Relaxed point defects in MgAl2SiN4 (Pmn21)

Each is one defect in a periodic cell, named by the atoms that it adds and removes. Nearby atoms may have rearranged, and its site needn't be the most stable one. Unless it was free, the lattice is the bulk crystal's, which may come from another functional.

One interstitial Al atom (Al17Mg8N32Si8, charge +2, atomic moments summing to 0.6 μB), loosely relaxed in r2SCAN+rVV10:
65
Lattice="6.3182 5.3239 -4.9755 6.3182 -5.3239 -4.9755 -6.3182 5.3239 -4.9755" pbc="T T T"
Si 6.348 4.374 -12.488
Mg 3.147 4.47 -12.417
N 4.923 3.526 -11.968
N 7.708 3.546 -11.821
N 3.147 6.393 -11.714
Al 1.397 3.617 -10.158
Al 4.896 3.616 -10.157
Si 3.147 0.884 -10.03
Si 3.146 6.258 -9.98
Al 1.593 8.856 -9.967
Mg -0.009 0.886 -9.9
Mg 6.303 0.885 -9.9
Si 9.464 1.028 -9.911
Al 7.913 3.567 -9.944
Mg -0.001 6.188 -9.872
N 3.146 4.469 -9.736
N 8.044 1.799 -9.316
N 1.797 1.871 -9.329
N 4.495 1.87 -9.329
N 1.757 7.077 -9.339
N -0.031 4.254 -9.217
N 6.323 4.254 -9.217
N 0.052 9.607 -9.237
Al 3.146 2.995 -8.607
Si 6.263 -0.949 -7.513
Si -0.035 4.372 -7.458
Si 6.329 4.372 -7.458
Al -1.573 7.057 -7.505
Al 1.558 7.097 -7.458
Mg 3.147 -0.891 -7.413
Al -1.595 1.774 -7.447
Al 7.889 1.774 -7.447
Mg -3.171 4.446 -7.443
Al 1.482 1.734 -7.306
Al 4.812 1.734 -7.307
N 7.688 -1.798 -6.993
N -0.047 0.734 -7.016
N 6.341 0.735 -7.016
N -0.016 6.084 -7.037
N -1.44 3.544 -6.861
N 7.735 3.544 -6.861
N 4.904 -1.778 -6.845
N 1.321 3.533 -6.772
N 4.974 3.533 -6.771
Mg 3.148 4.533 -6.768
N -3.172 6.403 -6.759
N 3.147 1.047 -6.742
N 3.146 6.497 -6.68
Al 4.698 -1.757 -4.969
Si 3.146 0.934 -4.992
Al -1.619 3.531 -4.991
Mg -0.024 0.864 -4.896
Al 1.511 3.547 -4.887
Al 4.784 3.546 -4.887
N 3.146 -0.759 -4.55
N 3.147 4.578 -4.61
N -3.172 4.561 -4.55
N -1.783 1.752 -4.364
N 1.741 1.762 -4.392
N 4.551 1.762 -4.391
N 4.567 -3.524 -4.341
N -0.077 4.282 -4.262
Al 1.548 1.733 -2.53
Al -1.584 1.773 -2.483
N -0.009 0.761 -2.062

One interstitial Si atom (Al16Mg8N32Si9, charge +4), loosely relaxed in r2SCAN+rVV10:
65
Lattice="6.3182 5.3239 -4.9755 6.3182 -5.3239 -4.9755 -6.3182 5.3239 -4.9755" pbc="T T T"
Si 6.316 4.372 -12.51
Mg 3.186 4.503 -12.443
N 4.914 3.608 -11.848
N 7.719 3.608 -11.848
N 3.063 6.355 -11.665
Al 1.652 3.549 -10.063
Si 3.056 0.94 -9.976
Si 9.575 0.94 -9.978
Al 4.688 3.532 -9.985
Al 7.946 3.531 -9.985
Mg 6.317 0.968 -9.868
Mg -0.002 6.179 -9.885
Si 3.044 6.217 -9.931
Al 1.579 8.823 -9.947
N 1.495 1.734 -9.481
N 3.133 4.535 -9.501
N 4.435 1.784 -9.35
N 8.198 1.783 -9.35
N 6.317 4.091 -9.293
N 1.72 7.072 -9.288
N -0.002 9.547 -9.247
N -0.004 3.932 -9.09
Si -0.005 2.094 -8.666
Si 6.317 4.264 -7.583
Si 6.317 -0.892 -7.499
Mg 3.128 -0.821 -7.468
Al 4.741 1.779 -7.48
Al 7.894 1.779 -7.479
Mg -3.172 4.469 -7.4
Mg 3.171 4.469 -7.401
Al -1.58 7.123 -7.418
Al 1.576 7.123 -7.419
Si -0.001 4.434 -7.339
N -0.003 0.963 -7.164
N 6.317 0.792 -7.032
N -0.002 6.122 -7.019
N 4.905 -1.752 -6.942
N 7.728 -1.752 -6.938
N 4.922 3.552 -6.855
N 7.713 3.551 -6.856
N -1.409 3.609 -6.781
N 1.408 3.609 -6.782
N 3.253 1.031 -6.69
Al 1.641 1.803 -6.656
N -3.214 6.44 -6.747
N 3.21 6.44 -6.75
Al -1.642 1.804 -6.645
Al 4.661 -1.774 -5.091
Si 3.269 0.894 -4.956
Al 4.735 3.498 -4.97
Al -1.61 3.713 -4.896
Al 1.607 3.711 -4.898
Mg 0 0.759 -4.591
N -1.775 1.8 -4.575
N 1.772 1.8 -4.573
N -3.232 4.58 -4.562
N 3.229 4.58 -4.562
N 4.821 -3.59 -4.514
N 3.181 -0.788 -4.526
N 4.594 1.748 -4.312
N -0.001 4.332 -4.25
Al -1.597 1.816 -2.601
Al 1.594 1.816 -2.599
N -0.001 0.752 -2.43
Mg -0.006 0.489 -0.482

One interstitial Si atom (Al16Mg8N32Si9, charge +3, atomic moments summing to 0.6 μB), loosely relaxed in r2SCAN+rVV10:
65
Lattice="6.3182 5.3239 -4.9755 6.3182 -5.3239 -4.9755 -6.3182 5.3239 -4.9755" pbc="T T T"
Si 6.317 4.325 -12.414
Mg 3.218 4.503 -12.441
N 4.898 3.519 -11.835
N 7.737 3.52 -11.835
N 3.124 6.38 -11.684
Al 1.685 3.618 -10.106
Si 3.056 0.944 -9.985
Si 9.577 0.944 -9.983
Al 4.697 3.515 -9.98
Al 7.936 3.515 -9.98
Mg 6.316 0.971 -9.87
Mg -0.001 6.178 -9.896
Si 3.103 6.257 -9.948
Al 1.571 8.823 -9.92
N 1.5 1.787 -9.52
N 3.168 4.561 -9.516
N 4.426 1.778 -9.336
N 8.206 1.777 -9.336
N 6.317 4.057 -9.255
N 1.733 7.06 -9.31
N -0.001 4.085 -9.19
N -0.002 9.542 -9.185
Si 0 2.306 -8.777
Si 6.317 4.263 -7.554
Si 6.316 -0.883 -7.52
Mg 3.097 -0.82 -7.466
Al 4.721 1.777 -7.465
Al 7.912 1.776 -7.465
Mg -3.187 4.458 -7.405
Mg 3.184 4.458 -7.405
Al -1.591 7.082 -7.437
Al 1.589 7.082 -7.437
Si -0.002 4.427 -7.341
N 4.898 -1.734 -6.959
N 7.735 -1.733 -6.961
N 6.316 0.799 -7.044
N -0.001 6.113 -7.026
N -0.002 0.664 -6.81
Al -1.528 1.773 -6.808
Al 1.524 1.773 -6.799
N 4.922 3.543 -6.831
N 7.711 3.543 -6.831
N -1.426 3.627 -6.779
N 1.423 3.628 -6.779
N -3.22 6.418 -6.751
N 3.191 1.056 -6.708
N 3.218 6.418 -6.749
Mg 6.316 -4.834 -5.39
Al 4.631 -1.706 -5.128
Si 3.213 0.933 -4.972
Al 4.744 3.5 -4.945
Al -1.619 3.691 -4.904
Al 1.615 3.692 -4.903
Mg -0.003 0.735 -4.647
N -3.245 4.589 -4.552
N 3.241 4.589 -4.551
N 4.815 -3.537 -4.539
N 3.147 -0.763 -4.54
N -1.767 1.824 -4.516
N 1.762 1.823 -4.518
N 4.582 1.737 -4.335
N -0.002 4.338 -4.266
Al -1.589 1.812 -2.591
Al 1.586 1.812 -2.592
N -0.002 0.741 -2.387

N in place of one Mg atom (Al16Mg7N33Si8, charge +1), loosely relaxed in r2SCAN+rVV10:
64
Lattice="6.3182 5.3239 -4.9755 6.3182 -5.3239 -4.9755 -6.3182 5.3239 -4.9755" pbc="T T T"
Mg 3.132 4.466 -12.373
Si 6.319 4.448 -12.209
N 4.913 3.556 -11.857
N 7.724 3.557 -11.857
N 3.142 6.406 -11.698
Si 3.156 0.934 -9.965
Si 9.48 0.934 -9.965
Si 3.139 6.272 -9.962
Al 1.723 8.859 -10.021
Mg 6.318 0.855 -9.89
Al 1.545 3.505 -9.94
Al 4.7 3.545 -9.945
Al 7.937 3.544 -9.944
Mg 0 6.161 -9.922
N 0 0.371 -9.793
N 3.131 4.555 -9.536
N 4.549 1.774 -9.35
N 8.087 1.773 -9.351
N 1.784 1.746 -9.28
N 6.318 4.176 -9.261
N 1.716 7.132 -9.339
N -0.001 9.895 -9.274
N -0.001 4.242 -9.204
Si 6.318 -0.975 -7.464
Al 4.752 1.755 -7.472
Al 7.885 1.755 -7.472
Si 0 4.368 -7.462
Si 6.319 4.358 -7.524
Al -1.563 7.08 -7.455
Al 1.564 7.081 -7.455
Mg 3.188 -0.859 -7.398
Al -1.567 1.764 -7.419
Al 1.567 1.764 -7.419
Mg -3.14 4.463 -7.445
Mg 3.141 4.463 -7.445
N 6.319 0.749 -7.052
N 0.001 6.086 -7.029
N 0 0.786 -6.906
N 4.92 3.547 -6.865
N 7.718 3.548 -6.866
N 4.919 -1.798 -6.841
N 7.719 -1.797 -6.842
N -1.402 3.545 -6.842
N 1.404 3.545 -6.843
N 3.177 1.082 -6.723
N -3.156 6.397 -6.73
N 3.157 6.397 -6.73
Al 4.773 -1.819 -4.964
Si 3.18 0.949 -4.987
Al -1.572 3.547 -4.966
Al 1.573 3.546 -4.966
Al 4.595 3.536 -5.046
Mg 0 0.871 -4.768
N 3.186 -0.768 -4.561
N -3.143 4.561 -4.541
N 3.142 4.56 -4.541
N -1.802 1.787 -4.358
N 1.8 1.786 -4.359
N 4.601 1.808 -4.363
N 4.533 -3.578 -4.304
N 0 4.233 -4.233
Al -1.57 1.758 -2.473
Al 1.571 1.758 -2.473
N 0.001 0.739 -2.295

N in place of one Mg atom (Al16Mg7N33Si8, charge +3), loosely relaxed in r2SCAN+rVV10:
64
Lattice="6.3182 5.3239 -4.9755 6.3182 -5.3239 -4.9755 -6.3182 5.3239 -4.9755" pbc="T T T"
Mg 3.156 4.482 -12.39
Si 6.339 4.48 -12.404
N 4.951 3.58 -11.901
N 7.707 3.584 -11.875
N 3.162 6.405 -11.678
N 0.347 0.618 -10.075
Si 3.196 0.835 -10.039
Si 9.458 0.939 -9.969
Al 1.501 3.562 -9.997
Al 4.702 3.589 -9.961
Al 7.911 3.595 -9.95
Al 1.707 8.847 -9.987
Mg 6.285 0.865 -9.87
Mg -0.011 6.18 -9.936
Si 3.138 6.251 -9.94
N 1.417 1.445 -9.525
N 3.099 4.518 -9.547
N 0.107 9.987 -9.424
N 4.417 1.821 -9.337
N 8.086 1.813 -9.35
N 1.731 7.118 -9.327
N -0.014 4.245 -9.212
N 6.307 4.295 -9.147
Si 6.318 -0.953 -7.502
Al 7.899 1.734 -7.466
Al -1.586 1.775 -7.457
Al 4.701 1.764 -7.454
Mg -3.129 4.434 -7.475
Si -0.008 4.37 -7.466
Al -1.532 7.102 -7.489
Mg 3.183 -0.856 -7.387
Al 1.501 1.734 -7.438
Si 6.338 4.255 -7.403
Mg 3.135 4.452 -7.442
Al 1.549 7.095 -7.446
N 6.294 0.764 -7.092
N -0.034 0.797 -6.989
N -0.002 6.082 -7.02
N 7.722 -1.775 -6.87
N 1.401 3.51 -6.894
N 4.896 3.541 -6.851
N 4.937 -1.787 -6.845
N -1.4 3.53 -6.843
N 7.764 3.505 -6.849
N -3.118 6.375 -6.761
N 3.11 1.094 -6.747
N 3.138 6.384 -6.725
Al 4.741 -1.771 -4.972
Si 3.162 0.975 -4.991
Al -1.551 3.501 -4.966
Al 1.582 3.543 -4.987
Al 4.678 3.626 -5.01
Mg -0.005 0.879 -4.931
N 3.176 -0.739 -4.589
N -3.113 4.523 -4.54
N 3.138 4.574 -4.547
N 4.585 1.848 -4.393
N 4.525 -3.536 -4.347
N -1.748 1.721 -4.286
N 1.738 1.762 -4.323
N 0.006 4.234 -4.262
Al 1.66 1.81 -2.455
Al -1.644 1.804 -2.41
N 0.162 0.67 -1.567

N in place of one Mg atom (Al16Mg7N33Si8, charge -1), loosely relaxed in r2SCAN+rVV10:
64
Lattice="6.3182 5.3239 -4.9755 6.3182 -5.3239 -4.9755 -6.3182 5.3239 -4.9755" pbc="T T T"
N 6.381 4.458 -14.11
Mg 3.127 4.454 -12.38
Si 6.325 4.441 -12.345
N 4.909 3.548 -11.85
N 7.726 3.559 -11.816
N 3.124 6.385 -11.704
N 0.738 0.394 -9.969
Si 3.149 0.854 -9.952
Al 4.685 3.541 -9.966
Si 3.094 6.284 -9.964
Al 1.6 9.046 -9.984
Mg 6.275 0.858 -9.882
Si 9.472 0.978 -9.942
Al 1.502 3.448 -9.926
Al 7.911 3.537 -9.942
Mg 0.003 6.186 -9.911
N 3.085 4.522 -9.528
N 8.023 1.759 -9.351
N 1.706 7.172 -9.359
N 1.659 1.514 -9.256
N 4.485 1.786 -9.328
N 6.29 4.13 -9.265
N -0.018 4.242 -9.211
Si 6.308 -0.977 -7.466
Al -1.576 1.745 -7.461
Al 7.876 1.771 -7.471
Si -0.01 4.368 -7.469
Si 6.317 4.382 -7.533
Al -1.575 7.096 -7.461
Al 1.558 7.115 -7.471
Mg 3.179 -0.867 -7.391
Al 1.518 1.717 -7.352
Al 4.74 1.792 -7.446
Mg -3.147 4.442 -7.438
Mg 3.159 4.473 -7.408
N 6.302 0.746 -7.052
N -0.012 6.081 -7.03
N -0.029 0.773 -6.868
N 1.406 3.536 -6.871
N 7.716 3.551 -6.888
N 4.914 -1.797 -6.843
N 7.701 -1.825 -6.827
N -1.395 3.536 -6.841
N 4.932 3.573 -6.831
N 3.171 1.087 -6.724
N -3.169 6.389 -6.718
N 3.137 6.41 -6.727
Al 4.73 -1.821 -4.958
Si 3.195 0.989 -4.982
Al -1.567 3.504 -4.969
Al 1.609 3.565 -4.981
Al 4.766 3.683 -4.951
Mg -0.018 0.844 -4.721
N 3.17 -0.729 -4.558
N -3.068 4.515 -4.516
N 3.151 4.584 -4.544
N -1.833 1.769 -4.369
N 1.813 1.818 -4.378
N 4.608 1.85 -4.37
N 4.455 -3.494 -4.299
N 0.015 4.217 -4.238
N -0.022 0.768 -2.474
Al 1.547 1.734 -2.496
Al -1.581 1.751 -2.478

N in place of one Mg atom (Al16Mg7N33Si8, charge -3), loosely relaxed in r2SCAN+rVV10:
64
Lattice="6.3182 5.3239 -4.9755 6.3182 -5.3239 -4.9755 -6.3182 5.3239 -4.9755" pbc="T T T"
Mg 3.19 4.456 -12.376
Si 6.319 4.372 -12.312
N 4.903 3.534 -11.731
N 7.734 3.534 -11.731
N 3.179 6.384 -11.713
Si 3.157 6.302 -9.969
Al 1.536 9.008 -10.016
Mg 6.318 0.864 -9.937
Si 3.131 0.981 -9.95
Si 9.507 0.981 -9.949
Al 4.743 3.543 -9.851
Al 7.894 3.542 -9.852
Al 1.578 3.553 -9.936
Mg 0 6.255 -9.887
N 3.155 4.596 -9.517
N 4.593 1.728 -9.358
N 8.044 1.727 -9.358
N 1.771 7.142 -9.362
N 1.87 1.889 -9.277
N -0.001 4.293 -9.224
N 6.319 4.171 -9.138
N 0.002 9.234 -8.993
Si 6.318 -0.941 -7.467
Al 4.726 1.738 -7.486
Al 7.912 1.739 -7.486
Al -1.542 1.762 -7.481
Al 1.543 1.762 -7.481
Si 0 4.395 -7.482
Al -1.581 7.133 -7.48
Al 1.582 7.133 -7.48
Mg 3.129 -0.869 -7.401
Mg -3.146 4.469 -7.431
Mg 3.147 4.469 -7.431
Si 6.318 4.415 -7.221
N 0 6.111 -7.064
N 0.001 0.753 -6.95
N 6.319 0.759 -7.028
N 4.908 -1.753 -6.853
N 7.729 -1.753 -6.853
N 4.836 3.478 -6.923
N 7.801 3.479 -6.922
N -1.39 3.567 -6.845
N 1.39 3.568 -6.846
N 3.14 1.06 -6.738
N -3.165 6.413 -6.736
N 3.166 6.413 -6.735
N 6.316 4.976 -5.286
Al 4.74 -1.77 -4.96
Si 3.162 0.98 -4.994
Al -1.604 3.578 -4.971
Al 1.604 3.578 -4.971
Al 4.783 3.685 -5.041
Mg 0 0.829 -4.691
N 3.163 -0.726 -4.543
N -3.169 4.589 -4.543
N 3.168 4.589 -4.542
N -1.793 1.833 -4.377
N 1.793 1.833 -4.377
N 4.547 1.821 -4.387
N 4.448 -3.434 -4.301
N 0 4.253 -4.24
Al -1.558 1.783 -2.476
Al 1.559 1.784 -2.476
N 0.001 0.835 -2.426

N in place of one Mg atom (Al16Mg7N33Si8, charge -5), loosely relaxed in r2SCAN+rVV10:
64
Lattice="6.3182 5.3239 -4.9755 6.3182 -5.3239 -4.9755 -6.3182 5.3239 -4.9755" pbc="T T T"
Mg 3.212 4.451 -12.397
Si 6.319 4.274 -12.125
N 3.202 6.357 -11.737
N 4.824 3.586 -11.527
N 7.814 3.586 -11.527
Mg 6.318 0.883 -9.963
Si 3.136 0.989 -9.988
Si 9.499 0.987 -9.986
Si 3.162 6.291 -9.994
Al 1.369 8.992 -9.981
Al 1.586 3.57 -9.943
Mg 0 6.257 -9.883
Al 4.701 3.549 -9.679
Al 7.936 3.549 -9.678
N 3.108 4.622 -9.461
N 1.785 7.123 -9.446
N 4.589 1.684 -9.332
N 8.047 1.683 -9.332
N 1.856 1.888 -9.314
N 0 4.286 -9.233
N 6.318 4.222 -9.131
N -0.004 8.609 -8.517
Al -1.429 7.306 -7.579
Al 1.434 7.304 -7.575
Si 6.318 -0.923 -7.481
Al -1.536 1.741 -7.51
Al 1.536 1.741 -7.511
Al 4.71 1.742 -7.469
Al 7.927 1.743 -7.469
Si 0 4.395 -7.488
Mg 3.107 -0.872 -7.423
Mg -3.108 4.532 -7.383
Mg 3.109 4.532 -7.383
Si 6.319 4.486 -7.222
N 4.778 3.501 -7.054
N 7.859 3.502 -7.052
N 0.002 6.087 -7.064
N 0 0.72 -6.989
N 6.319 0.766 -7.021
N 4.9 -1.72 -6.865
N 7.737 -1.719 -6.866
N -1.381 3.547 -6.858
N 1.381 3.547 -6.859
N 3.117 1.033 -6.762
N -3.116 6.486 -6.769
N 3.118 6.486 -6.767
N 6.319 4.743 -5.504
Al 4.733 -1.755 -4.967
Si 3.154 0.966 -5.02
Al -1.628 3.585 -4.991
Al 1.627 3.585 -4.991
Al 4.951 3.666 -5.007
Mg -0.001 0.863 -4.69
N -3.207 4.584 -4.578
N 3.207 4.582 -4.578
N 3.21 -0.703 -4.486
N 4.532 1.795 -4.474
N -1.81 1.848 -4.412
N 1.809 1.848 -4.412
N 4.461 -3.437 -4.338
N 0 4.255 -4.256
N 0 0.948 -2.545
Al -1.582 1.816 -2.508
Al 1.582 1.816 -2.507

N in place of one Mg atom (Al16Mg7N33Si8, charge +2, atomic moments summing to 0.7 μB), loosely relaxed in r2SCAN+rVV10:
64
Lattice="6.3182 5.3239 -4.9755 6.3182 -5.3239 -4.9755 -6.3182 5.3239 -4.9755" pbc="T T T"
Mg 3.153 4.477 -12.386
Si 6.338 4.48 -12.441
N 4.951 3.579 -11.901
N 7.705 3.584 -11.876
N 3.161 6.402 -11.675
N 0.312 0.66 -10.052
Si 3.177 0.84 -10.033
Si 9.435 0.951 -9.962
Al 1.503 3.538 -9.987
Al 4.711 3.586 -9.962
Al 7.899 3.59 -9.952
Al 1.688 8.862 -9.984
Mg 6.269 0.858 -9.884
Mg -0.007 6.178 -9.926
Si 3.143 6.251 -9.933
N 1.492 1.464 -9.518
N 3.102 4.513 -9.543
N 8.038 1.804 -9.358
N 0.122 9.938 -9.408
N 4.428 1.816 -9.341
N 1.736 7.119 -9.33
N -0.016 4.241 -9.213
N 6.307 4.302 -9.151
Si 6.315 -0.958 -7.494
Al 1.507 1.733 -7.463
Al 7.894 1.736 -7.47
Al -1.586 1.774 -7.465
Al 4.712 1.771 -7.456
Mg -3.124 4.43 -7.465
Si -0.007 4.367 -7.468
Al -1.534 7.102 -7.491
Mg 3.183 -0.861 -7.395
Si 6.353 4.287 -7.402
Mg 3.143 4.456 -7.434
Al 1.554 7.098 -7.449
N 6.295 0.757 -7.075
N -0.03 0.797 -7
N -0.001 6.08 -7.029
N 7.72 -1.787 -6.866
N 1.406 3.512 -6.895
N 7.768 3.501 -6.856
N 4.933 -1.789 -6.843
N 3.117 1.096 -6.752
N -1.393 3.528 -6.835
N 4.911 3.549 -6.849
N -3.109 6.374 -6.766
N 3.135 6.389 -6.722
Al 4.733 -1.771 -4.971
Si 3.16 0.979 -4.995
Al -1.553 3.494 -4.956
Al 1.585 3.543 -4.985
Al 4.699 3.644 -5.002
Mg -0.003 0.879 -4.944
N 3.167 -0.734 -4.585
N -3.105 4.516 -4.545
N 3.136 4.577 -4.546
N 4.584 1.852 -4.398
N 4.461 -3.502 -4.331
N -1.742 1.714 -4.273
N 1.741 1.766 -4.325
N 0.008 4.232 -4.256
Al 1.649 1.787 -2.45
Al -1.603 1.772 -2.376
N 0.146 0.68 -1.625

N in place of one Mg atom (Al16Mg7N33Si8, charge -4, atomic moments summing to 0.7 μB), loosely relaxed in r2SCAN+rVV10:
64
Lattice="6.3182 5.3239 -4.9755 6.3182 -5.3239 -4.9755 -6.3182 5.3239 -4.9755" pbc="T T T"
Mg 3.205 4.452 -12.392
Si 6.319 4.288 -12.25
N 3.201 6.364 -11.725
N 4.859 3.554 -11.624
N 7.778 3.554 -11.624
Mg 6.318 0.88 -9.952
Si 3.14 0.994 -9.968
Si 9.497 0.994 -9.968
Si 3.178 6.291 -9.98
Al 1.431 9.05 -9.995
Al 1.583 3.572 -9.937
Mg 0 6.3 -9.856
Al 4.721 3.541 -9.776
Al 7.915 3.541 -9.776
N 3.145 4.602 -9.479
N 1.811 7.125 -9.405
N 4.593 1.711 -9.33
N 8.043 1.711 -9.331
N 1.862 1.893 -9.301
N 0 4.302 -9.229
N 6.318 4.191 -9.128
N 0 8.777 -8.741
Si 6.319 -0.926 -7.471
Al -1.534 1.746 -7.502
Al 1.535 1.747 -7.502
Al 4.716 1.735 -7.46
Al 7.921 1.735 -7.46
Si 0 4.399 -7.486
Al -1.516 7.218 -7.543
Al 1.518 7.217 -7.543
Mg 3.114 -0.872 -7.417
Mg -3.133 4.495 -7.395
Mg 3.134 4.495 -7.395
Si 6.318 4.433 -7.243
N 0.001 6.106 -7.07
N 0.001 0.716 -6.99
N 6.319 0.763 -7.008
N 4.819 3.481 -6.955
N 7.818 3.482 -6.955
N 4.902 -1.732 -6.859
N 7.735 -1.732 -6.859
N -1.384 3.555 -6.852
N 1.385 3.555 -6.853
N -3.137 6.452 -6.753
N 3.138 6.451 -6.753
N 3.118 1.04 -6.749
N 6.318 4.944 -5.478
Al 4.735 -1.752 -4.961
Si 3.141 0.967 -5.005
Al -1.615 3.583 -4.98
Al 1.615 3.583 -4.98
Al 4.887 3.726 -5.02
Mg 0 0.834 -4.72
N -3.189 4.596 -4.563
N 3.188 4.596 -4.563
N 3.174 -0.721 -4.504
N -1.778 1.837 -4.395
N 1.778 1.837 -4.395
N 4.507 1.801 -4.43
N 4.456 -3.431 -4.325
N 0 4.265 -4.247
N 0 0.889 -2.468
Al -1.575 1.806 -2.491
Al 1.575 1.806 -2.491

N in place of one Al atom (Al15Mg8N33Si8, charge +2), loosely relaxed in r2SCAN+rVV10:
64
Lattice="6.3182 5.3239 -4.9755 6.3182 -5.3239 -4.9755 -6.3182 5.3239 -4.9755" pbc="T T T"
Si 6.261 4.341 -12.449
Mg 3.175 4.455 -12.389
N 4.884 3.443 -11.836
N 7.669 3.51 -11.827
N 3.111 6.391 -11.705
Si 9.452 0.968 -9.97
Al 4.752 3.569 -9.968
Al 7.85 3.552 -9.961
Al 1.602 3.66 -9.96
Si 3.156 6.285 -9.967
Al 1.574 8.86 -9.954
Mg 6.359 0.832 -9.942
Si 3.27 0.891 -9.896
Mg -0.019 6.195 -9.902
Mg -0.031 0.858 -9.632
N 3.172 4.566 -9.514
N 4.622 1.774 -9.344
N 8.051 1.787 -9.342
N -0.019 4.207 -9.268
N 1.745 7.089 -9.349
N 6.305 4.285 -9.194
N -0.007 9.512 -9.225
N 1.949 1.944 -8.93
N 2.082 2.136 -7.58
Si -0.056 4.298 -7.564
Si 6.307 -0.957 -7.487
Al -1.611 1.718 -7.459
Al 4.86 1.827 -7.508
Al 7.881 1.772 -7.464
Al -1.599 7.037 -7.455
Al 1.57 7.087 -7.48
Mg 3.064 -0.856 -7.391
Mg -3.169 4.443 -7.433
Si 6.334 4.409 -7.445
Mg 3.272 4.539 -7.434
N -0.175 0.661 -7.097
N 0.034 5.973 -7.074
N 6.297 0.746 -7.033
N 1.537 3.246 -6.97
N 4.878 -1.743 -6.903
N 2.967 1.327 -6.884
N 7.731 3.549 -6.86
N 7.708 -1.796 -6.831
N -1.382 3.506 -6.842
N 4.928 3.543 -6.848
N 3.147 6.413 -6.735
N -3.215 6.395 -6.639
Mg -0.03 0.856 -5.068
Al 4.696 -1.775 -5.038
Al 4.73 3.562 -4.976
Si 3.066 1.004 -4.949
Al -1.583 3.525 -4.944
Al 1.61 3.508 -4.91
N 3.128 -0.708 -4.682
N 3.137 4.557 -4.589
N -3.164 4.552 -4.505
N 4.508 -3.504 -4.368
N -1.755 1.763 -4.354
N 4.505 1.762 -4.4
N 1.687 1.763 -4.323
N 0.024 4.232 -4.272
Al -1.565 1.773 -2.469
Al 1.516 1.747 -2.435
N -0.01 0.77 -1.927

N in place of one Al atom (Al15Mg8N33Si8, charge -2), loosely relaxed in r2SCAN+rVV10:
64
Lattice="6.3182 5.3239 -4.9755 6.3182 -5.3239 -4.9755 -6.3182 5.3239 -4.9755" pbc="T T T"
Si 6.361 4.401 -12.389
Mg 3.205 4.49 -12.441
N 7.749 3.518 -11.826
N 4.955 3.556 -11.803
N 3.182 6.42 -11.71
Si 3.221 0.953 -10.065
Si 9.474 0.925 -9.984
N 1.803 1.83 -10.039
Al 1.587 3.603 -10.018
Si 3.171 6.287 -9.963
Mg 6.335 0.846 -9.89
Al 4.729 3.561 -9.924
Al 7.923 3.556 -9.945
Al 1.593 8.925 -9.925
Mg 0.089 0.99 -9.717
N 3.152 4.578 -9.496
N 1.755 7.124 -9.358
N 4.578 1.784 -9.342
N 8.087 1.773 -9.349
N 6.332 4.22 -9.199
N -0.015 4.256 -9.239
N 0.017 9.648 -9.165
N 0.556 1.932 -7.61
Si 6.325 -0.931 -7.512
Al 7.913 1.775 -7.46
Si -0.072 4.301 -7.482
Si 6.316 4.387 -7.453
Al -1.459 7.081 -7.476
Al 1.612 7.067 -7.477
Mg 3.138 -0.741 -7.388
Al -1.5 1.835 -7.444
Al 4.743 1.765 -7.448
Mg 3.065 4.27 -7.372
N 6.348 0.781 -7.088
N 0.095 6.021 -7.026
N 4.926 -1.782 -6.872
N 7.757 -1.649 -6.929
N 1.193 3.235 -6.857
N -0.08 0.756 -6.793
N 7.716 3.549 -6.83
N -1.507 3.594 -6.825
N 4.929 3.55 -6.847
N -2.949 6.298 -6.831
N 3.162 6.332 -6.752
N 3.32 1.066 -6.636
Al 4.723 -1.778 -4.997
Mg 6.321 0.862 -4.98
Si 3.211 0.968 -4.968
Al -1.627 3.567 -4.96
Al 4.763 3.572 -4.973
Al 1.554 3.41 -4.948
Mg 0.058 0.887 -4.737
N 3.17 -0.787 -4.551
N 3.126 4.524 -4.622
N -3.166 4.596 -4.526
N 4.54 -3.564 -4.367
N -1.77 1.797 -4.339
N 4.646 1.82 -4.338
N -0.015 4.228 -4.277
N 1.831 1.744 -4.206
Mg 3.13 -0.876 -2.496
Al -1.566 1.748 -2.464
Al 1.663 1.78 -2.187
N -0.012 0.755 -2.068

N in place of one Al atom (Al15Mg8N33Si8, charge -4), relaxed in r2SCAN+rVV10:
64
Lattice="6.3182 5.3239 -4.9755 6.3182 -5.3239 -4.9755 -6.3182 5.3239 -4.9755" pbc="T T T"
Si 6.192 4.1 -12.427
Mg 3.349 4.588 -12.338
N 4.841 3.233 -11.812
N 7.705 3.502 -11.82
N 5.544 5.515 -11.837
N 3.09 6.565 -11.693
Mg 6.347 0.846 -9.988
Si 3.189 0.951 -10.042
Si 9.538 0.961 -9.96
Al 4.767 3.543 -9.98
Al 1.628 3.593 -9.995
Al 7.921 3.558 -9.957
Si 3.201 6.332 -9.982
Al 1.609 8.898 -9.955
Mg 0.03 6.196 -9.915
N 1.81 1.837 -9.802
N 3.217 4.613 -9.577
N 4.6 1.757 -9.357
N 8.089 1.774 -9.37
N 1.79 7.122 -9.323
Mg 0.174 0.99 -9.2
N 0.033 4.257 -9.235
N 6.351 4.251 -9.231
N 0.026 9.517 -9.185
Si 6.364 -0.908 -7.495
Al 4.737 1.766 -7.473
Al 7.859 1.806 -7.489
Si 0.074 4.371 -7.459
Si 6.326 4.436 -7.486
Mg 3.189 4.452 -7.45
Al -1.591 6.926 -7.544
Al 1.614 7.056 -7.455
Mg 3.106 -0.773 -7.411
Al -1.544 1.862 -7.392
N 6.349 0.797 -7.054
N 0.231 1.399 -7.132
N 0.019 6.114 -7.114
N 4.959 -1.754 -6.872
N 7.804 -1.655 -6.914
N 4.942 3.565 -6.879
N 7.704 3.566 -6.856
N -1.42 3.678 -6.848
N 1.484 3.857 -6.76
N -3.099 6.244 -6.819
N 3.326 1.027 -6.698
N 3.23 6.435 -6.735
Mg 0.105 0.929 -5.121
Al 4.766 -1.758 -4.995
Si 3.184 0.974 -5.043
Al -1.563 3.599 -4.981
Al 1.638 3.552 -4.992
Al 4.756 3.566 -4.995
N 3.168 -0.782 -4.575
N -3.154 4.57 -4.539
N 3.238 4.596 -4.509
N -1.716 1.825 -4.385
N 4.61 1.785 -4.403
N 4.563 -3.495 -4.33
N 1.823 1.8 -4.298
N 0.017 4.272 -4.248
Mg 3.139 -0.924 -2.508
Al -1.497 1.791 -2.495
Al 1.618 1.785 -2.32
N 0.01 0.781 -2.097
